Relaxed point defects in BaSrAl6 (Pmma)

Each is one defect in a periodic cell, named by the atoms that it adds and removes. Nearby atoms may have rearranged, and its site needn't be the most stable one. Unless it was free, the lattice is the bulk crystal's, which may come from another functional.

One interstitial H atom (Al12Ba2HSr2), relaxed in r2SCAN with the lattice free:
17
Lattice="4.5638 0 0 0 4.5451 -0.0079 0 -0.0338 19.2802" pbc="T T T"
Al 3.385 2.188 0.716
Ba 1.103 4.513 2.084
Al 3.385 2.225 3.397
Al 1.103 2.239 4.906
Al 3.385 4.499 4.906
Al 1.103 4.515 6.404
Sr 3.385 2.236 7.636
Al 1.103 4.508 9.038
Al 3.385 4.508 10.25
Sr 1.103 2.243 11.659
Al 3.385 -0.005 12.891
Al 3.385 2.268 14.391
Al 1.103 4.464 14.391
Al 1.103 2.183 15.889
Ba 3.385 4.512 17.239
Al 1.103 2.357 18.636
H 1.103 4.066 18.585
